Relaxed structures from a DFT study of the Σ3 (771)/(113)[1-10] asymmetric tilt grain boundary in diamond-cubic Ge

They can include metastable forms and reference structures, such as a clean host or a free molecule. Learned potentials proposed many of the starting structures, and made any amorphous part.

One form of the boundary (Ge246), relaxed in r2SCAN:
246
Lattice="8.028 0 0.001 -2.007 19.9694 0.0086 2.0062 2.7197 35.4151" pbc="T T T"
Ge -0.018 9.244 0.081
Ge 4.031 9.319 0.092
Ge 2.025 5.064 0.543
Ge 6.004 5.055 0.539
Ge 4.012 3.619 0.708
Ge 0.003 3.677 0.711
Ge 6.019 17.917 1.126
Ge 2.009 17.975 1.145
Ge -0.018 19.363 1.06
Ge 4.031 19.368 1.063
Ge 0.045 13.698 1.604
Ge 3.97 13.681 1.597
Ge 1.999 12.25 1.746
Ge 6.03 12.34 1.782
Ge 4.024 8.118 2.246
Ge -0.009 8.058 2.267
Ge 2.042 6.67 2.412
Ge 5.987 6.652 2.412
Ge 4.011 2.385 2.843
Ge 0.002 2.483 2.836
Ge 1.963 1.01 2.921
Ge 6.065 1.016 2.926
Ge 6.019 16.524 3.131
Ge 2.01 16.834 3.302
Ge 0.07 15.313 3.444
Ge 3.946 15.301 3.438
Ge 2.002 11.134 3.935
Ge 6.026 11.173 3.955
Ge -0.01 9.725 4.09
Ge 4.024 9.746 4.097
Ge 2.062 5.45 4.573
Ge 5.966 5.427 4.566
Ge 0.005 4.123 4.692
Ge 4.009 3.88 4.801
Ge 6.019 18.068 4.923
Ge -0.203 19.728 5.016
Ge 4.219 19.731 5.018
Ge 2.009 18.507 5.162
Ge 0.029 14.233 5.659
Ge 3.984 14.225 5.656
Ge 2.003 12.774 5.78
Ge 6.024 12.837 5.805
Ge -0.016 8.524 6.233
Ge 4.03 8.552 6.242
Ge 2.022 7.129 6.394
Ge 6.006 7.098 6.381
Ge 8.032 0.76 6.513
Ge 8.032 3.111 6.929
Ge 4.013 2.495 7.014
Ge 6.02 17.203 7.237
Ge 2.007 17.421 7.323
Ge 0.043 15.909 7.506
Ge 3.97 15.905 7.504
Ge 2.002 11.551 7.906
Ge 6.025 11.665 7.969
Ge -0.026 10.173 8.082
Ge 4.038 10.193 8.089
Ge 2.07 3.511 8.175
Ge 5.963 3.5 8.171
Ge 2.006 19.751 8.334
Ge 6.022 19.33 8.503
Ge 2.049 5.939 8.565
Ge 5.981 5.926 8.559
Ge 3.949 14.696 9.649
Ge 2.002 13.183 9.735
Ge 0.061 14.703 9.651
Ge -0.003 6.504 9.815
Ge 6.022 13.329 9.844
Ge 0.015 19.897 9.773
Ge 4 19.893 9.77
Ge 4.021 6.574 9.864
Ge -0.008 8.938 10.232
Ge 1.966 2.325 10.309
Ge 6.066 2.319 10.308
Ge 4.025 8.989 10.254
Ge 4.018 2.902 11.536
Ge 1.999 9.559 11.508
Ge 6.032 9.584 11.535
Ge 0.716 16.168 11.549
Ge 3.296 16.163 11.546
Ge 8.028 2.934 11.598
Ge 0.083 18.558 11.847
Ge 3.933 18.553 11.844
Ge 2.001 11.979 11.911
Ge 4.019 5.324 11.976
Ge 8.027 5.348 11.983
Ge 6.029 12.015 11.955
Ge 6.021 19.116 13.093
Ge 2.012 5.932 13.248
Ge 0.021 12.586 13.229
Ge 3.996 12.574 13.22
Ge 2.011 19.256 13.208
Ge 6.02 5.942 13.257
Ge 8.028 1.594 13.634
Ge 2.01 8.354 13.645
Ge 0.07 15.005 13.639
Ge 3.946 14.996 13.633
Ge 4.017 1.694 13.668
Ge 6.021 8.364 13.677
Ge 6.02 15.615 14.831
Ge 1.992 2.25 14.928
Ge 6.039 2.259 14.932
Ge 3.998 8.952 14.942
Ge 8.047 8.951 14.942
Ge 2.011 15.568 15.021
Ge 2.011 18.009 15.341
Ge 6.021 18.018 15.303
Ge 1.995 4.678 15.364
Ge 6.036 4.688 15.376
Ge 0.01 11.371 15.363
Ge 4.007 11.369 15.361
Ge 4.008 5.275 16.648
Ge 6.021 11.975 16.627
Ge -0.003 18.617 16.606
Ge 4.021 18.624 16.611
Ge 8.038 5.298 16.664
Ge 2.011 11.961 16.661
Ge 6.019 14.401 17.002
Ge 3.99 7.706 17.061
Ge 8.055 7.721 17.069
Ge 2.012 14.372 17.136
Ge 0 21.031 17.068
Ge 4.018 21.038 17.07
Ge 4.014 1.667 18.344
Ge 8.032 1.674 18.346
Ge 6.02 8.333 18.277
Ge -0.024 14.984 18.344
Ge 2.012 8.304 18.411
Ge 4.041 14.999 18.353
Ge -0.006 17.406 18.749
Ge 4.011 4.081 18.802
Ge 8.034 4.087 18.808
Ge 2.011 10.73 18.787
Ge 6.021 10.744 18.753
Ge 4.024 17.429 18.765
Ge 1.996 18.017 20.038
Ge 6.036 18.026 20.05
Ge 2.011 4.686 20.11
Ge 6.021 4.695 20.073
Ge 4.025 11.335 20.053
Ge 8.022 11.334 20.051
Ge 6.02 7.136 20.393
Ge -0.015 13.754 20.472
Ge 4.033 13.753 20.472
Ge 1.992 20.446 20.482
Ge 6.039 20.454 20.485
Ge 2.012 7.089 20.582
Ge 2.011 14.341 21.736
Ge 4.015 21.011 21.746
Ge 4.086 7.709 21.781
Ge 7.961 7.7 21.774
Ge 6.021 14.351 21.769
Ge 0.004 21.11 21.78
Ge 6.021 3.449 22.205
Ge 4.035 10.131 22.194
Ge 8.01 10.118 22.185
Ge 2.012 16.762 22.156
Ge 6.019 16.772 22.165
Ge 2.011 3.588 22.321
Ge 0.005 17.357 23.431
Ge 4.013 17.38 23.438
Ge 2.003 10.69 23.459
Ge 6.03 10.726 23.502
Ge 7.948 4.146 23.566
Ge 4.098 4.152 23.57
Ge 0.003 19.77 23.815
Ge 4.736 6.542 23.868
Ge 7.316 6.537 23.865
Ge 2 13.121 23.879
Ge 6.032 13.146 23.905
Ge 4.014 19.802 23.878
Ge 1.966 20.386 25.106
Ge 6.065 20.38 25.105
Ge 4.007 13.716 25.159
Ge 8.04 13.767 25.182
Ge 4.01 16.131 25.55
Ge 4.032 2.811 25.644
Ge 8.017 2.807 25.641
Ge 2.009 9.375 25.57
Ge 8.035 16.201 25.599
Ge 6.03 9.522 25.679
Ge 4.082 8.008 25.765
Ge 7.971 8.002 25.763
Ge 5.982 16.766 26.849
Ge 2.01 3.375 26.911
Ge 2.05 16.779 26.855
Ge 6.026 2.954 27.08
Ge 2.068 19.205 27.242
Ge 5.962 19.194 27.239
Ge 3.993 12.511 27.325
Ge 8.057 12.532 27.331
Ge 2.006 11.04 27.444
Ge 6.03 11.153 27.508
Ge 4.062 6.799 27.91
Ge 7.988 6.796 27.907
Ge 6.024 5.284 28.091
Ge 2.011 5.502 28.176
Ge 4.019 20.21 28.399
Ge -0.001 19.593 28.485
Ge -0.001 21.944 28.901
Ge 2.026 15.606 29.032
Ge 6.01 15.575 29.019
Ge 4.002 14.153 29.171
Ge 8.047 14.181 29.18
Ge 2.007 9.868 29.609
Ge 6.029 9.93 29.633
Ge 4.047 8.48 29.757
Ge 8.003 8.472 29.755
Ge 6.022 4.197 30.252
Ge 3.812 2.973 30.395
Ge 8.234 2.977 30.397
Ge 2.012 4.637 30.49
Ge 4.023 18.825 30.612
Ge 8.026 18.582 30.722
Ge 2.066 17.278 30.848
Ge 5.969 17.255 30.841
Ge 4.008 12.959 31.317
Ge 8.042 12.979 31.324
Ge 2.006 11.531 31.459
Ge 6.029 11.571 31.479
Ge 4.086 7.404 31.975
Ge 7.962 7.392 31.97
Ge 6.021 5.87 32.112
Ge 2.013 6.181 32.283
Ge 1.967 21.688 32.488
Ge 6.069 21.695 32.492
Ge 8.029 20.222 32.577
Ge 4.021 20.32 32.57
Ge 5.99 16.034 33.002
Ge 2.045 16.053 33.001
Ge 8.041 14.647 33.147
Ge 4.008 14.586 33.168
Ge 2.002 10.365 33.632
Ge 6.033 10.455 33.667
Ge 4.061 9.023 33.817
Ge 7.987 9.006 33.809
Ge 6.023 4.729 34.268
Ge 2.013 4.788 34.287
Ge 4.001 3.336 34.35
Ge 8.05 3.342 34.354
Ge 8.028 19.028 34.703
Ge 4.019 19.086 34.706
Ge 2.028 17.649 34.875
Ge 6.007 17.641 34.871
Ge 4 13.386 35.322
Ge 8.049 13.461 35.333

One form of the boundary (Ge248), relaxed in r2SCAN:
248
Lattice="8.028 0 0.0004 -2.007 19.9694 0.0101 2.0064 2.7039 35.4673" pbc="T T T"
Ge 0 9.296 0.084
Ge 4.014 9.297 0.089
Ge 2.008 5.063 0.555
Ge 6.021 5.061 0.551
Ge 0.001 3.65 0.726
Ge 4.014 3.647 0.73
Ge 2.008 17.935 1.131
Ge 6.021 17.934 1.134
Ge 0 19.367 1.073
Ge 4.014 19.368 1.077
Ge 0 13.654 1.569
Ge 4.014 13.655 1.567
Ge 2.008 12.276 1.748
Ge 6.021 12.277 1.755
Ge -0.002 8.116 2.233
Ge 4.015 8.116 2.237
Ge 2.007 6.717 2.382
Ge 6.022 6.713 2.377
Ge 0.001 2.453 2.871
Ge 4.011 2.451 2.876
Ge 2.005 1.023 2.953
Ge 6.022 1.026 2.956
Ge 2.007 16.582 3.171
Ge 6.023 16.581 3.176
Ge 0.002 15.228 3.424
Ge 4.015 15.229 3.423
Ge 2.007 11.135 3.926
Ge 6.021 11.141 3.939
Ge -0.002 9.736 4.087
Ge 4.016 9.736 4.09
Ge 6.02 5.547 4.523
Ge 2.005 5.563 4.535
Ge 0.001 4.153 4.685
Ge 4.009 4.156 4.684
Ge 2.007 18.16 4.99
Ge 6.019 18.151 5.004
Ge -0.003 19.814 5.108
Ge 4.017 19.816 5.11
Ge 0.002 14.161 5.645
Ge 4.012 14.162 5.644
Ge 2.008 12.753 5.782
Ge 6.021 12.765 5.8
Ge -0.014 8.576 6.251
Ge 4.026 8.575 6.253
Ge 2.006 7.178 6.41
Ge 6.02 7.152 6.395
Ge 4.014 0.796 6.508
Ge 8.03 0.787 6.523
Ge 4.011 3.163 6.93
Ge 8.029 3.158 6.931
Ge 2.007 17.183 7.243
Ge 6.022 17.17 7.261
Ge 0.009 15.798 7.503
Ge 4.006 15.799 7.502
Ge 2.006 11.563 7.928
Ge 6.02 11.661 7.996
Ge -0.022 10.197 8.114
Ge 4.035 10.199 8.114
Ge 2.007 3.646 8.225
Ge 6.019 3.636 8.22
Ge 2.006 19.325 8.489
Ge 6.022 19.315 8.509
Ge 2.008 6.046 8.614
Ge 6.023 6.035 8.606
Ge 0.051 14.676 9.687
Ge 3.959 14.675 9.686
Ge 2.005 13.178 9.769
Ge 0.009 19.821 9.812
Ge 4.006 19.817 9.811
Ge -0.003 6.603 9.887
Ge 4.021 6.606 9.886
Ge 6.02 13.308 9.886
Ge 2.008 2.287 10.272
Ge 6.019 2.282 10.27
Ge -0.006 9.01 10.288
Ge 4.023 9.012 10.289
Ge 4.016 2.898 11.549
Ge 8.026 2.889 11.544
Ge 2.008 9.584 11.554
Ge 6.023 9.604 11.579
Ge 0.713 16.161 11.574
Ge 3.296 16.157 11.574
Ge 0.057 18.542 11.91
Ge 3.959 18.536 11.908
Ge 4.017 5.325 11.98
Ge 8.026 5.318 11.981
Ge 2.008 11.994 11.955
Ge 6.023 12.021 12.003
Ge 6.02 19.105 13.17
Ge 2.01 19.242 13.239
Ge 2.006 5.914 13.258
Ge 6.023 5.923 13.264
Ge 0.021 12.588 13.265
Ge 3.996 12.585 13.265
Ge 8.025 1.595 13.631
Ge 4.016 1.683 13.684
Ge 2.006 8.34 13.666
Ge 6.022 8.348 13.699
Ge 0.069 15.004 13.67
Ge 3.944 15.001 13.669
Ge 1.988 2.247 14.94
Ge 6.041 2.254 14.947
Ge 6.02 15.614 14.864
Ge 3.997 8.935 14.963
Ge 8.045 8.941 14.966
Ge 2.008 15.571 15.052
Ge 1.996 4.674 15.38
Ge 6.033 4.683 15.387
Ge 0.009 11.362 15.39
Ge 4.006 11.356 15.389
Ge 2.009 18.008 15.378
Ge 6.02 18.009 15.366
Ge 4.01 5.271 16.662
Ge 8.034 5.293 16.675
Ge 2.01 11.952 16.686
Ge 6.02 11.965 16.653
Ge 0 18.611 16.651
Ge 4.015 18.617 16.655
Ge 6.018 14.392 17.03
Ge 3.989 7.699 17.087
Ge 8.054 7.714 17.094
Ge -0.004 21.027 17.088
Ge 4.019 21.031 17.096
Ge 2.01 14.365 17.162
Ge 6.019 8.327 18.303
Ge 4.01 1.66 18.37
Ge 8.033 1.665 18.378
Ge 2.011 8.3 18.436
Ge -0.024 14.977 18.372
Ge 4.04 14.992 18.379
Ge 4.014 4.075 18.811
Ge 8.029 4.08 18.814
Ge 2.01 10.727 18.813
Ge 6.02 10.739 18.78
Ge -0.005 17.399 18.79
Ge 4.019 17.421 18.803
Ge 2.009 4.682 20.1
Ge 6.02 4.683 20.088
Ge 4.024 11.335 20.077
Ge 8.02 11.33 20.075
Ge 1.996 18.008 20.079
Ge 6.033 18.018 20.086
Ge 6.021 7.121 20.413
Ge -0.016 13.751 20.5
Ge 4.032 13.756 20.502
Ge 1.989 20.437 20.519
Ge 6.042 20.444 20.526
Ge 2.009 7.077 20.601
Ge 4.086 7.691 21.797
Ge 7.96 7.687 21.796
Ge 2.007 14.343 21.767
Ge 6.023 14.351 21.799
Ge 4.013 21.008 21.782
Ge 0.004 21.096 21.835
Ge 6.02 3.45 22.227
Ge 4.033 10.106 22.201
Ge 8.009 10.103 22.201
Ge 2.006 16.768 22.202
Ge 6.023 16.777 22.208
Ge 2.009 3.587 22.296
Ge 2.007 10.67 23.462
Ge 6.022 10.698 23.511
Ge 0.003 17.373 23.485
Ge 4.012 17.366 23.486
Ge 4.07 4.155 23.558
Ge 7.973 4.15 23.556
Ge 4.733 6.534 23.892
Ge 7.316 6.53 23.892
Ge 2.006 13.087 23.887
Ge 6.021 13.108 23.912
Ge 0.003 19.803 23.922
Ge 4.013 19.793 23.916
Ge 4.006 13.679 25.177
Ge 8.036 13.682 25.177
Ge 2.01 20.41 25.196
Ge 6.021 20.405 25.194
Ge 2.01 9.383 25.58
Ge 4.009 16.085 25.58
Ge 8.032 16.089 25.579
Ge 4.024 2.874 25.655
Ge 8.021 2.87 25.653
Ge 6.024 9.514 25.697
Ge 4.07 8.016 25.78
Ge 7.978 8.016 25.779
Ge 6.021 16.646 26.852
Ge 2.007 16.657 26.86
Ge 2.007 3.377 26.957
Ge 6.023 3.366 26.977
Ge 6.023 19.046 27.241
Ge 2.01 19.056 27.246
Ge 3.995 12.493 27.352
Ge 8.052 12.494 27.352
Ge 2.009 11.031 27.47
Ge 6.023 11.129 27.538
Ge 4.023 6.892 27.964
Ge 8.02 6.893 27.963
Ge 2.007 5.522 28.205
Ge 6.022 5.508 28.222
Ge 0 19.534 28.535
Ge 4.018 19.529 28.536
Ge -0.001 21.904 28.943
Ge 4.015 21.895 28.958
Ge 2.009 15.539 29.071
Ge 6.023 15.514 29.056
Ge 4.003 14.116 29.213
Ge 8.043 14.116 29.214
Ge 2.008 9.926 29.666
Ge 6.022 9.939 29.684
Ge 4.017 8.53 29.822
Ge 8.027 8.53 29.82
Ge 4.013 2.875 30.356
Ge 8.033 2.877 30.358
Ge 2.01 4.54 30.462
Ge 6.023 4.532 30.476
Ge 4.021 18.536 30.782
Ge 8.028 18.538 30.781
Ge 2.009 17.144 30.942
Ge 6.024 17.128 30.931
Ge 4.013 12.956 31.376
Ge 8.031 12.956 31.378
Ge 2.009 11.551 31.526
Ge 6.022 11.557 31.54
Ge 4.014 7.462 32.043
Ge 8.027 7.464 32.042
Ge 2.006 6.11 32.29
Ge 6.022 6.11 32.295
Ge 2.007 21.665 32.51
Ge 6.024 21.669 32.513
Ge 4.018 20.241 32.59
Ge 8.028 20.238 32.595
Ge 2.008 15.978 33.089
Ge 6.023 15.974 33.084
Ge 4.014 14.576 33.229
Ge 8.031 14.576 33.233
Ge 2.009 10.414 33.71
Ge 6.022 10.416 33.718
Ge 4.016 9.036 33.899
Ge 8.029 9.037 33.897
Ge 2.008 4.757 34.332
Ge 6.021 4.757 34.335
Ge 4.015 3.323 34.389
Ge 8.029 3.325 34.392
Ge 4.015 19.044 34.735
Ge 8.028 19.042 34.739
Ge 2.009 17.63 34.915
Ge 6.021 17.628 34.911
Ge 4.015 13.395 35.377
Ge 8.029 13.395 35.382

One form of the boundary (Ge246), relaxed in r2SCAN:
246
Lattice="8.028 0 0.0006 -2.007 19.9694 0.0098 2.0066 2.4143 35.2151" pbc="T T T"
Ge -0.01 9.263 0.049
Ge 4.024 9.313 0.085
Ge 4.014 3.598 0.475
Ge 2.025 5.043 0.453
Ge 6.004 5.042 0.453
Ge 0.002 3.674 0.635
Ge 0.012 19.377 1.092
Ge 4.001 19.382 1.093
Ge 6.02 17.957 1.155
Ge 2.008 17.976 1.48
Ge 0.039 13.68 1.65
Ge 3.975 13.666 1.642
Ge 1.999 12.238 1.766
Ge 6.028 12.315 1.811
Ge 0.002 8.042 2.166
Ge 4.013 8.068 2.184
Ge 2.02 6.66 2.302
Ge 6.01 6.661 2.303
Ge 4.011 2.42 2.678
Ge 0.003 2.512 2.766
Ge 1.961 1.065 2.896
Ge 6.067 1.071 2.898
Ge 6.018 16.549 3.164
Ge 0.051 15.277 3.503
Ge 3.963 15.266 3.498
Ge 2.01 16.771 3.784
Ge 2.002 11.048 3.902
Ge 6.026 11.028 3.896
Ge 0.004 9.633 4.033
Ge 4.011 9.654 4.044
Ge 2.017 5.505 4.449
Ge 6.01 5.485 4.437
Ge 4.009 4.078 4.517
Ge 0.004 4.129 4.612
Ge 6.018 18.106 4.963
Ge -0.204 19.888 5.064
Ge 4.219 19.893 5.065
Ge -0.046 14.021 5.6
Ge 4.061 14.014 5.599
Ge 2.004 12.672 5.735
Ge 6.025 12.596 5.76
Ge -0.016 8.462 6.185
Ge 4.029 8.487 6.193
Ge 2.008 20.337 6.185
Ge 2.019 7.085 6.338
Ge 6.008 7.055 6.323
Ge 8.031 0.83 6.462
Ge 4.012 2.813 6.633
Ge 2.009 16.993 6.759
Ge 8.031 3.155 6.861
Ge 6.021 17.078 7.177
Ge 0.01 15.699 7.374
Ge 4.006 15.695 7.373
Ge 2.002 11.444 7.852
Ge 6.025 11.532 7.949
Ge 2.092 3.473 8.047
Ge 5.938 3.464 8.044
Ge -0.019 10.072 8.046
Ge 4.031 10.091 8.055
Ge 2.009 19.047 8.225
Ge 6.022 19.234 8.371
Ge 2.055 5.873 8.495
Ge 5.976 5.863 8.49
Ge 0.076 14.588 9.573
Ge 3.936 14.581 9.572
Ge 0.046 19.644 9.622
Ge 3.971 19.64 9.622
Ge -0.002 6.396 9.738
Ge 2.002 13.061 9.672
Ge 4.02 6.487 9.797
Ge 6.023 13.233 9.775
Ge 2.043 2.119 10.104
Ge 5.987 2.113 10.102
Ge -0.003 8.818 10.173
Ge 4.019 8.884 10.206
Ge 4.018 2.749 11.419
Ge 8.027 2.702 11.363
Ge 1.994 9.437 11.449
Ge 6.037 9.465 11.462
Ge 0.718 16.037 11.475
Ge 3.295 16.031 11.473
Ge 8.027 5.136 11.842
Ge 1.998 11.853 11.844
Ge 0.068 18.415 11.759
Ge 3.951 18.409 11.757
Ge 4.018 5.175 11.865
Ge 6.031 11.897 11.878
Ge 6.021 18.969 13.016
Ge 1.999 5.755 13.132
Ge 6.032 5.767 13.137
Ge 3.997 12.434 13.142
Ge 2.012 19.111 13.103
Ge 0.019 12.454 13.154
Ge 8.026 1.451 13.482
Ge 3.946 14.853 13.549
Ge 4.018 1.547 13.559
Ge 2.001 8.185 13.551
Ge 6.029 8.2 13.575
Ge 0.07 14.868 13.557
Ge 6.018 15.472 14.743
Ge 1.983 2.104 14.806
Ge 6.047 2.113 14.816
Ge 3.999 8.778 14.838
Ge 8.045 8.791 14.849
Ge 2.013 15.431 14.931
Ge 2.012 17.872 15.242
Ge 6.019 17.871 15.22
Ge 1.993 4.527 15.26
Ge 6.037 4.539 15.268
Ge 0.008 11.214 15.271
Ge 4.008 11.202 15.263
Ge 4.009 5.12 16.543
Ge 6.018 11.818 16.529
Ge -0.001 18.468 16.512
Ge 4.018 18.478 16.52
Ge 8.036 5.146 16.562
Ge 2.012 11.808 16.558
Ge 6.017 14.247 16.904
Ge 3.99 7.549 16.963
Ge 8.053 7.568 16.976
Ge 2.013 14.221 17.035
Ge -0.007 20.882 16.956
Ge 4.023 20.891 16.97
Ge 4.007 1.511 18.244
Ge 6.017 8.181 18.179
Ge -0.023 14.833 18.238
Ge 8.037 1.519 18.258
Ge 2.013 8.154 18.31
Ge 4.04 14.852 18.251
Ge 4.012 3.923 18.694
Ge 8.031 3.933 18.702
Ge 2.012 10.583 18.685
Ge 6.018 10.594 18.656
Ge -0.005 17.255 18.652
Ge 4.021 17.282 18.671
Ge 8.022 11.187 19.943
Ge 1.993 17.862 19.946
Ge 2.011 4.53 19.994
Ge 6.018 4.53 19.972
Ge 4.022 11.2 19.95
Ge 6.037 17.875 19.954
Ge 6.017 6.97 20.283
Ge -0.015 13.61 20.365
Ge 4.031 13.623 20.375
Ge 1.983 20.288 20.398
Ge 6.047 20.297 20.407
Ge 2.012 6.929 20.471
Ge 2.001 14.202 21.638
Ge 4.084 7.548 21.664
Ge 7.96 7.533 21.656
Ge 6.029 14.217 21.663
Ge 0.004 20.95 21.732
Ge 4.012 20.854 21.655
Ge 6.019 3.291 22.11
Ge 8.012 9.947 22.059
Ge 4.033 9.967 22.072
Ge 1.998 16.634 22.077
Ge 6.031 16.646 22.082
Ge 2.009 3.433 22.198
Ge 1.999 10.504 23.336
Ge 4.012 17.227 23.348
Ge 6.032 10.548 23.369
Ge 0.003 17.265 23.372
Ge 4.079 3.993 23.457
Ge 7.963 3.986 23.454
Ge 4.735 6.37 23.741
Ge 7.312 6.364 23.739
Ge 1.993 12.936 23.752
Ge 6.036 12.965 23.765
Ge 4.013 19.652 23.795
Ge 0.003 19.699 23.851
Ge 4.011 13.517 25.008
Ge 8.034 13.584 25.041
Ge 2.043 20.288 25.112
Ge 5.987 20.283 25.11
Ge 2.007 9.169 25.439
Ge 4.01 15.914 25.416
Ge 6.028 9.34 25.542
Ge 8.032 16.006 25.476
Ge 4.059 2.761 25.592
Ge 7.984 2.757 25.591
Ge 4.095 7.82 25.641
Ge 7.954 7.813 25.64
Ge 2.054 16.538 26.724
Ge 5.975 16.528 26.719
Ge 2.008 3.167 26.842
Ge 6.021 3.354 26.989
Ge 3.999 12.31 27.159
Ge 8.049 12.329 27.168
Ge 2.092 18.937 27.17
Ge 5.938 18.929 27.167
Ge 2.005 10.87 27.265
Ge 6.028 10.957 27.362
Ge 4.024 6.706 27.84
Ge 8.02 6.702 27.839
Ge 2.009 5.323 28.037
Ge 0 19.246 28.352
Ge 6.021 5.408 28.455
Ge 4.018 19.589 28.58
Ge -0.001 21.572 28.751
Ge 2.023 15.347 28.891
Ge 6.011 15.316 28.876
Ge 6.023 2.064 29.029
Ge 4.001 13.914 29.021
Ge 8.046 13.939 29.029
Ge 6.026 9.73 29.478
Ge 2.005 9.805 29.454
Ge 3.97 8.387 29.615
Ge 8.076 8.38 29.613
Ge 3.811 2.508 30.148
Ge 8.234 2.514 30.15
Ge 2.012 4.295 30.251
Ge 8.026 18.272 30.602
Ge 4.021 18.323 30.697
Ge 2.02 16.916 30.776
Ge 6.013 16.896 30.765
Ge 4.019 12.747 31.17
Ge 8.026 12.768 31.181
Ge 2.004 11.373 31.318
Ge 6.028 11.353 31.312
Ge 6.021 5.63 31.43
Ge 4.068 7.135 31.716
Ge 7.979 7.124 31.711
Ge 2.012 5.853 32.049
Ge 1.963 21.33 32.316
Ge 6.069 21.336 32.318
Ge 8.027 19.889 32.448
Ge 4.019 19.982 32.536
Ge 2.02 15.74 32.91
Ge 6.011 15.742 32.912
Ge 4.017 14.333 33.029
Ge 8.029 14.359 33.048
Ge 2.002 10.087 33.403
Ge 6.031 10.163 33.448
Ge 4.055 8.736 33.571
Ge 7.991 8.721 33.564
Ge 6.023 4.425 33.733
Ge 4.029 3.019 34.12
Ge 8.019 3.024 34.122
Ge 2.011 4.444 34.059
Ge 8.029 18.727 34.579
Ge 4.016 18.803 34.739
Ge 2.026 17.359 34.761
Ge 6.005 17.358 34.761
Ge 4.006 13.088 35.129
Ge 8.041 13.139 35.164
